Relaxed structures: P63/mmc Be(0001) on I-42d CuGaS2(101)

21 cells of Be(0001) on 3 of CuGaS2(101), with [8-1-70] along [1-3-1]; the film is strained by +0.5% and −0.2% in the plane and +0.1% along its normal. The learned potential PET-MAD placed the film on the substrate, for up to three pairs of terminations. DFT then relaxed up to 6 Å on each side of the interface, with the rest of the substrate held and the rest of the film rigid, and the same atoms of each slab alone.

The interface (Be126Cu30Ga30S60), relaxed in r2SCAN+rVV10:
246
Lattice="7.9583 5.8653 0 -7.9583 5.8653 0 0 0 48" pbc="T T F"
S -6.631 5.031 7.366
S -1.326 5.031 7.366
S 3.98 5.031 7.366
S 1.266 2.735 8.353
S -1.387 8.601 8.353
S 3.919 8.601 8.353
Ga -5.686 6.636 8.492
Ga -0.381 6.636 8.492
Ga 4.925 6.636 8.492
Ga -2.661 4.394 9.046
Ga 2.645 4.394 9.046
Ga -0.008 10.259 9.046
S -3.904 6.236 9.774
S 1.401 6.236 9.774
S 6.707 6.236 9.774
Cu 0.099 2.175 10.234
Cu -2.554 8.04 10.234
Cu 2.752 8.04 10.234
S -1.339 3.873 10.876
S 3.967 3.873 10.876
S 1.314 9.738 10.876
Cu -5.339 5.646 11.457
Cu -0.033 5.646 11.457
Cu 5.272 5.646 11.457
S 1.327 1.569 12.069
S -1.326 7.435 12.069
S 3.98 7.435 12.069
Ga -2.653 3.332 12.658
Ga 2.653 3.332 12.658
Ga 0 9.197 12.658
S -3.982 5.098 13.25
S 1.324 5.098 13.25
S 6.629 5.098 13.25
Ga 0 0.999 13.841
Ga -2.653 6.865 13.841
Ga 2.653 6.865 13.841
S -1.326 2.767 14.435
S -3.979 8.632 14.435
S 1.326 8.632 14.435
Cu -5.306 4.532 15.024
Cu 0 4.532 15.024
Cu 5.306 4.532 15.024
S -6.629 6.298 15.616
S -1.324 6.298 15.616
S 3.982 6.298 15.616
Cu -2.653 2.199 16.207
Cu 2.653 2.199 16.207
Cu 0 8.065 16.207
S -3.979 3.964 16.796
S 1.326 3.964 16.796
S -1.326 9.83 16.796
Ga -2.653 5.732 17.39
Ga 2.653 5.732 17.39
Ga 0 11.597 17.39
S -1.329 1.633 17.981
S -3.982 7.498 17.981
S 1.324 7.498 17.981
Ga 0 3.399 18.573
Ga -2.653 9.264 18.573
Ga 2.653 9.264 18.573
S -6.632 5.166 19.167
S -1.326 5.166 19.167
S 3.979 5.166 19.167
Cu -5.306 6.931 19.756
Cu 0 6.932 19.756
Cu 5.306 6.931 19.756
S 1.329 2.832 20.347
S -1.324 8.698 20.347
S 3.982 8.698 20.347
Cu -2.653 4.599 20.939
Cu 2.653 4.599 20.939
Cu 0 10.464 20.939
S -3.979 6.364 21.528
S 1.326 6.364 21.528
S 6.632 6.364 21.528
Ga 0 2.266 22.122
Ga -2.653 8.131 22.122
Ga 2.653 8.131 22.122
S -1.329 4.032 22.713
S 3.977 4.032 22.713
S 1.324 9.898 22.713
Ga -5.306 5.798 23.305
Ga 0 5.798 23.305
Ga 5.306 5.799 23.305
S 1.326 1.701 23.898
S -1.326 7.566 23.898
S 3.979 7.566 23.898
Cu -2.653 3.466 24.488
Cu 2.653 3.466 24.488
Cu 0 9.331 24.488
S -3.96 5.248 25.036
S 1.337 5.247 25.053
S 6.629 5.235 25.053
Cu 0.047 1.079 25.701
Cu -2.595 6.957 25.713
Cu 2.709 6.954 25.727
S -1.286 2.864 26.204
S -3.958 8.718 26.217
S 1.363 8.737 26.207
Ga -5.29 4.656 26.786
Ga -0.005 4.662 26.803
Ga 5.269 4.679 26.789
S -6.686 6.32 27.526
S -1.333 6.397 27.552
S 3.956 6.385 27.595
Ga 2.568 2.289 27.91
Ga -2.639 2.326 27.977
Ga -0.005 8.194 27.953
S 1.5 4.216 28.441
S -3.746 4.269 28.39
S -1.259 10.022 28.467
S -1.234 1.71 29.692
S 1.37 7.885 29.738
Cu 3.503 5.598 29.828
Cu -7.66 5.66 29.754
Cu -2.133 6.1 29.768
S -4.183 7.482 29.775
Cu 0.129 3.53 30.016
Cu -2.743 9.371 29.998
Cu 2.857 9.607 30.035
Be 1.455 6.7 31.538
Be -5.412 6.766 31.484
Be 5.913 6.76 31.522
Be 0.309 8.69 31.526
Be 3.709 2.897 31.595
Be -6.527 4.818 31.648
Be -3.23 2.879 31.744
Be -0.9 2.854 31.738
Be -1.966 4.792 31.667
Be 2.548 4.803 31.71
Be 4.809 4.826 31.7
Be -3.035 6.705 31.741
Be -0.895 6.69 31.706
Be -0.851 10.608 31.666
Be 0.343 0.853 31.756
Be 1.377 2.885 31.806
Be -4.255 4.758 31.788
Be 0.277 4.793 31.793
Be 3.687 6.731 31.777
Be -1.89 8.679 31.872
Be 2.596 8.706 31.901
Be 5.996 5.442 33.447
Be 0.277 7.404 33.424
Be -0.83 1.533 33.47
Be 1.443 1.547 33.499
Be -2.012 3.498 33.489
Be 2.571 3.497 33.48
Be -3.129 5.438 33.53
Be -0.877 5.434 33.531
Be 1.427 5.428 33.507
Be 3.713 5.43 33.544
Be -5.411 5.464 33.491
Be -4.245 7.41 33.455
Be 2.558 7.387 33.512
Be 4.828 7.411 33.479
Be -3.091 9.355 33.535
Be -0.842 9.378 33.542
Be 1.412 9.376 33.496
Be 0.303 11.313 33.543
Be -4.277 3.508 33.614
Be 0.293 3.491 33.586
Be -1.973 7.397 33.551
Be 0.299 0.894 35.297
Be -3.127 2.841 35.304
Be -0.854 2.846 35.291
Be 1.43 2.849 35.321
Be 3.705 2.851 35.278
Be -4.266 4.804 35.328
Be -1.99 4.795 35.309
Be 0.289 4.799 35.319
Be 2.564 4.796 35.298
Be 4.853 4.798 35.304
Be -0.85 6.75 35.297
Be 5.972 6.748 35.262
Be -5.396 6.755 35.266
Be -3.116 6.759 35.291
Be 1.423 6.75 35.272
Be 3.7 6.751 35.308
Be -1.978 8.71 35.333
Be 0.285 8.709 35.273
Be 2.557 8.704 35.314
Be -0.849 10.669 35.302
Be 1.431 10.665 35.312
Be -0.847 1.541 37.098
Be 1.427 1.541 37.098
Be -4.258 3.496 37.098
Be -1.984 3.496 37.098
Be 0.29 3.496 37.098
Be 2.564 3.496 37.098
Be -5.394 5.451 37.098
Be -3.121 5.451 37.098
Be -0.847 5.451 37.098
Be 1.427 5.451 37.098
Be 3.701 5.451 37.098
Be 5.975 5.451 37.098
Be -4.258 7.407 37.098
Be -1.984 7.407 37.098
Be 0.29 7.407 37.098
Be 2.564 7.407 37.098
Be 4.838 7.407 37.098
Be -3.121 9.362 37.098
Be -0.847 9.362 37.098
Be 1.427 9.362 37.098
Be 0.29 11.317 37.098
Be 0.289 0.896 38.884
Be -3.122 2.851 38.884
Be -0.848 2.851 38.884
Be 1.426 2.851 38.884
Be 3.7 2.851 38.884
Be -4.259 4.806 38.884
Be -1.985 4.806 38.884
Be 0.289 4.806 38.884
Be 2.563 4.806 38.884
Be 4.836 4.806 38.884
Be -5.396 6.762 38.884
Be -3.122 6.762 38.884
Be -0.848 6.762 38.884
Be 1.426 6.762 38.884
Be 3.7 6.762 38.884
Be 5.973 6.762 38.884
Be -1.985 8.717 38.884
Be 0.289 8.717 38.884
Be 2.563 8.717 38.884
Be -0.848 10.672 38.884
Be 1.426 10.672 38.884
Be -0.847 1.543 40.713
Be 1.426 1.543 40.713
Be -4.258 3.498 40.713
Be -1.984 3.498 40.713
Be 0.29 3.498 40.713
Be 2.563 3.498 40.713
Be -5.395 5.453 40.713
Be -3.121 5.453 40.713
Be -0.847 5.453 40.713
Be 1.426 5.453 40.713
Be 3.7 5.453 40.713
Be 5.974 5.453 40.713
Be -4.258 7.409 40.713
Be -1.984 7.409 40.713
Be 0.289 7.409 40.713
Be 2.563 7.409 40.713
Be 4.837 7.409 40.713
Be -3.121 9.364 40.713
Be -0.847 9.364 40.713
Be 1.426 9.364 40.713
Be 0.29 11.319 40.713

The strained slab of P63/mmc Be(0001) alone (Be126), relaxed in r2SCAN+rVV10:
126
Lattice="7.9583 5.8653 0 -7.9583 5.8653 0 0 0 22.4" pbc="T T F"
Be 0.291 0.866 6.643
Be -3.12 2.821 6.643
Be -0.846 2.821 6.643
Be 1.428 2.821 6.643
Be 3.701 2.821 6.643
Be -4.257 4.776 6.643
Be -1.983 4.776 6.643
Be 0.291 4.776 6.643
Be 2.565 4.776 6.643
Be 4.838 4.776 6.643
Be -5.394 6.731 6.643
Be -3.12 6.731 6.643
Be -0.846 6.731 6.643
Be 1.428 6.731 6.643
Be 3.701 6.731 6.643
Be 5.975 6.731 6.643
Be -1.983 8.687 6.643
Be 0.291 8.687 6.643
Be 2.564 8.687 6.643
Be -0.846 10.642 6.643
Be 1.428 10.642 6.643
Be -0.846 1.519 8.485
Be 1.427 1.519 8.485
Be -4.257 3.474 8.485
Be -1.983 3.474 8.485
Be 0.291 3.474 8.485
Be 2.564 3.474 8.485
Be -5.394 5.429 8.485
Be -3.12 5.429 8.485
Be -0.846 5.429 8.485
Be 1.427 5.429 8.485
Be 3.701 5.429 8.485
Be 5.975 5.429 8.485
Be -4.257 7.384 8.485
Be -1.983 7.384 8.485
Be 0.291 7.384 8.485
Be 2.564 7.384 8.485
Be 4.838 7.384 8.485
Be -3.12 9.339 8.485
Be -0.846 9.339 8.485
Be 1.427 9.339 8.485
Be 0.291 11.295 8.485
Be 0.29 0.869 10.286
Be -3.12 2.825 10.286
Be -0.846 2.825 10.286
Be 1.427 2.825 10.286
Be 3.701 2.825 10.286
Be -4.257 4.78 10.286
Be -1.983 4.78 10.286
Be 0.29 4.78 10.286
Be 2.564 4.78 10.286
Be 4.838 4.78 10.286
Be -5.394 6.735 10.286
Be -3.12 6.735 10.286
Be -0.846 6.735 10.286
Be 1.427 6.735 10.286
Be 3.701 6.735 10.286
Be 5.975 6.735 10.286
Be -1.983 8.69 10.286
Be 0.29 8.69 10.286
Be 2.564 8.69 10.286
Be -0.847 10.645 10.286
Be 1.427 10.645 10.286
Be -0.847 1.524 12.089
Be 1.427 1.524 12.089
Be -4.257 3.479 12.089
Be -1.984 3.479 12.089
Be 0.29 3.479 12.089
Be 2.564 3.479 12.089
Be -5.394 5.434 12.089
Be -3.12 5.434 12.089
Be -0.847 5.434 12.089
Be 1.427 5.434 12.089
Be 3.701 5.434 12.089
Be 5.975 5.434 12.089
Be -4.257 7.389 12.089
Be -1.984 7.389 12.089
Be 0.29 7.389 12.089
Be 2.564 7.389 12.089
Be 4.838 7.389 12.089
Be -3.12 9.344 12.089
Be -0.847 9.344 12.089
Be 1.427 9.344 12.089
Be 0.29 11.299 12.089
Be 0.289 0.879 13.875
Be -3.122 2.834 13.875
Be -0.848 2.834 13.875
Be 1.426 2.834 13.875
Be 3.7 2.834 13.875
Be -4.259 4.789 13.875
Be -1.985 4.789 13.875
Be 0.289 4.789 13.875
Be 2.563 4.789 13.875
Be 4.837 4.789 13.875
Be -5.396 6.744 13.875
Be -3.122 6.744 13.875
Be -0.848 6.744 13.875
Be 1.426 6.744 13.875
Be 3.7 6.744 13.875
Be 5.973 6.744 13.875
Be -1.985 8.699 13.875
Be 0.289 8.699 13.875
Be 2.563 8.699 13.875
Be -0.848 10.654 13.875
Be 1.426 10.654 13.875
Be -0.847 1.526 15.704
Be 1.427 1.526 15.704
Be -4.258 3.481 15.704
Be -1.984 3.481 15.704
Be 0.29 3.481 15.704
Be 2.563 3.481 15.704
Be -5.395 5.436 15.704
Be -3.121 5.436 15.704
Be -0.847 5.436 15.704
Be 1.427 5.436 15.704
Be 3.7 5.436 15.704
Be 5.974 5.436 15.704
Be -4.258 7.391 15.704
Be -1.984 7.391 15.704
Be 0.29 7.391 15.704
Be 2.564 7.391 15.704
Be 4.837 7.391 15.704
Be -3.121 9.346 15.704
Be -0.847 9.346 15.704
Be 1.427 9.346 15.704
Be 0.29 11.301 15.704

The interface (Be126Cu30Ga30S60), relaxed in r2SCAN+rVV10:
246
Lattice="7.9583 5.8653 0 -7.9583 5.8653 0 0 0 48" pbc="T T F"
S -1.647 1.563 7.304
S -4.299 7.428 7.304
S 1.006 7.428 7.304
Cu -0.073 0.267 7.858
Cu -2.726 6.132 7.858
Cu 2.58 6.132 7.858
Cu -0.305 2.854 8.51
Cu -2.958 8.719 8.51
Cu 2.348 8.719 8.51
S -6.537 4.95 8.81
S -1.231 4.95 8.81
S 4.074 4.95 8.81
Ga -5.22 6.821 9.261
Ga 0.085 6.821 9.261
Ga 5.391 6.821 9.261
S 1.361 2.685 9.966
S -1.292 8.55 9.966
S 4.013 8.55 9.966
Ga -2.66 4.486 10.556
Ga 2.645 4.486 10.556
Ga -0.008 10.351 10.556
S -3.987 6.245 11.14
S 1.318 6.245 11.14
S 6.624 6.245 11.14
Cu 0.001 2.138 11.718
Cu -2.652 8.004 11.718
Cu 2.654 8.004 11.718
S -1.324 3.899 12.317
S 3.982 3.899 12.317
S 1.329 9.764 12.317
Cu -5.306 5.665 12.909
Cu 0 5.665 12.909
Cu 5.306 5.665 12.909
S 1.326 1.565 13.498
S -1.326 7.43 13.498
S 3.979 7.43 13.498
Ga -2.653 3.332 14.091
Ga 2.653 3.332 14.091
Ga 0 9.197 14.091
S -3.982 5.098 14.683
S 1.324 5.098 14.683
S 6.629 5.098 14.683
Ga 0 0.999 15.274
Ga -2.653 6.865 15.274
Ga 2.653 6.865 15.274
S -1.326 2.767 15.868
S -3.979 8.632 15.868
S 1.326 8.632 15.868
Cu -5.306 4.532 16.457
Cu 0 4.532 16.457
Cu 5.306 4.532 16.457
S -6.629 6.298 17.049
S -1.324 6.298 17.049
S 3.982 6.298 17.049
Cu -2.653 2.199 17.64
Cu 2.653 2.199 17.64
Cu 0 8.065 17.64
S -3.979 3.964 18.23
S 1.326 3.964 18.23
S -1.326 9.83 18.23
Ga -2.653 5.732 18.823
Ga 2.653 5.732 18.823
Ga 0 11.597 18.823
S -1.329 1.633 19.415
S -3.982 7.498 19.415
S 1.324 7.498 19.415
Ga 0 3.399 20.006
Ga -2.653 9.264 20.006
Ga 2.653 9.264 20.006
S -6.632 5.166 20.6
S -1.326 5.166 20.6
S 3.979 5.166 20.6
Cu -5.306 6.931 21.189
Cu 0 6.932 21.189
Cu 5.306 6.931 21.189
S 1.329 2.832 21.781
S -1.324 8.698 21.781
S 3.982 8.698 21.781
Cu -2.653 4.599 22.372
Cu 2.653 4.599 22.372
Cu 0 10.464 22.372
S -3.979 6.364 22.962
S 1.326 6.364 22.962
S 6.632 6.364 22.962
Ga 0 2.266 23.555
Ga -2.653 8.131 23.555
Ga 2.653 8.131 23.555
S -1.329 4.032 24.147
S 3.977 4.032 24.147
S 1.324 9.898 24.147
Ga -5.291 5.787 24.733
Ga 0.01 5.792 24.732
Ga 5.314 5.792 24.731
S 1.361 1.71 25.295
S -1.321 7.562 25.314
S 3.978 7.56 25.305
Cu -2.654 3.437 25.92
Cu 0.019 9.299 25.94
Cu 2.703 3.434 25.96
S -3.965 5.208 26.5
S 1.351 5.204 26.5
S 6.655 5.215 26.485
Cu 0.036 1.125 27.036
Cu 2.619 7.033 27.047
Cu -2.673 7.018 27.065
S -1.338 2.817 27.672
S 1.286 8.725 27.752
S -3.969 8.764 27.779
Ga -0.166 4.701 28.125
Ga -5.403 4.69 28.219
Ga 5.224 4.757 28.22
S -6.572 6.502 28.762
S -1.334 6.459 28.792
S 3.972 6.501 28.765
Ga -2.421 2.115 29.618
Ga -5.045 7.987 29.686
Ga 0.17 8.011 29.685
S -3.889 4.02 29.906
S -1.126 10.178 29.884
S 1.052 3.871 30.022
Be -0.139 3.14 31.612
Be -0.092 10.977 31.643
Be -1.284 1.219 31.72
Be -3.51 5.147 31.651
Be 5.553 5.058 31.678
Be 1.049 5.16 31.688
Be -1.279 8.952 31.689
Be 3.244 8.992 31.658
Be 1.014 1.111 31.819
Be -2.328 3.132 31.849
Be 2.223 3.119 31.812
Be -5.884 5.096 31.847
Be 3.371 5.097 31.838
Be -1.269 5.15 31.847
Be -4.66 7.045 31.782
Be -2.389 7.044 31.81
Be 2.182 7.039 31.773
Be 4.43 6.983 31.826
Be -0.111 7.053 31.821
Be -3.556 8.97 31.784
Be 1.051 8.964 31.82
Be -0.123 1.85 33.534
Be -3.519 3.792 33.544
Be -4.691 5.72 33.546
Be 6.702 5.734 33.506
Be -2.388 9.647 33.531
Be -0.12 9.648 33.521
Be -2.377 1.83 33.59
Be 2.132 1.819 33.58
Be -1.226 3.809 33.574
Be 1.034 3.792 33.563
Be 3.306 3.787 33.597
Be -6.946 5.738 33.628
Be -2.384 5.741 33.588
Be -0.106 5.732 33.571
Be 2.197 5.726 33.553
Be 4.439 5.738 33.626
Be -3.545 7.694 33.584
Be -1.26 7.682 33.595
Be 1.04 7.686 33.59
Be 3.318 7.696 33.561
Be 2.167 9.652 33.572
Be -0.113 3.135 35.339
Be 2.166 3.132 35.35
Be -3.526 5.096 35.339
Be 5.577 5.089 35.347
Be -1.247 8.997 35.339
Be 3.299 9.001 35.341
Be -0.116 10.951 35.343
Be -1.243 1.173 35.358
Be 1.02 1.179 35.381
Be -2.375 3.139 35.354
Be -5.803 5.091 35.376
Be -1.249 5.099 35.377
Be 1.03 5.096 35.35
Be 3.302 5.092 35.385
Be -4.671 7.041 35.36
Be -2.387 7.045 35.379
Be -0.116 7.044 35.362
Be 2.176 7.041 35.361
Be 4.437 7.045 35.372
Be -3.522 8.997 35.361
Be 1.023 9 35.359
Be -2.385 1.832 37.157
Be -0.111 1.832 37.157
Be 2.163 1.832 37.157
Be -3.522 3.787 37.157
Be -1.248 3.787 37.157
Be 1.026 3.787 37.157
Be 3.3 3.787 37.157
Be -6.933 5.742 37.157
Be -4.659 5.742 37.157
Be -2.385 5.742 37.157
Be -0.111 5.742 37.157
Be 2.163 5.742 37.157
Be 4.436 5.742 37.157
Be 6.71 5.742 37.157
Be -3.522 7.697 37.157
Be -1.248 7.697 37.157
Be 1.026 7.697 37.157
Be 3.3 7.697 37.157
Be -2.385 9.652 37.157
Be -0.111 9.652 37.157
Be 2.163 9.652 37.157
Be -1.249 1.187 38.944
Be 1.024 1.187 38.944
Be -2.386 3.142 38.944
Be -0.112 3.142 38.944
Be 2.161 3.142 38.944
Be -5.797 5.097 38.944
Be -3.523 5.097 38.944
Be -1.249 5.097 38.944
Be 1.024 5.097 38.944
Be 3.298 5.097 38.944
Be 5.572 5.097 38.944
Be -4.66 7.052 38.944
Be -2.386 7.052 38.944
Be -0.112 7.052 38.944
Be 2.161 7.052 38.944
Be 4.435 7.052 38.944
Be -3.523 9.007 38.944
Be -1.249 9.007 38.944
Be 1.024 9.007 38.944
Be 3.298 9.007 38.944
Be -0.112 10.963 38.944
Be -2.385 1.834 40.772
Be -0.112 1.834 40.772
Be 2.162 1.834 40.772
Be -3.522 3.789 40.772
Be -1.249 3.789 40.772
Be 1.025 3.789 40.772
Be 3.299 3.789 40.772
Be -6.933 5.744 40.772
Be -4.659 5.744 40.772
Be -2.385 5.744 40.772
Be -0.112 5.744 40.772
Be 2.162 5.744 40.772
Be 4.436 5.744 40.772
Be 6.71 5.744 40.772
Be -3.522 7.699 40.772
Be -1.249 7.699 40.772
Be 1.025 7.699 40.772
Be 3.299 7.699 40.772
Be -2.385 9.654 40.772
Be -0.112 9.654 40.772
Be 2.162 9.654 40.772
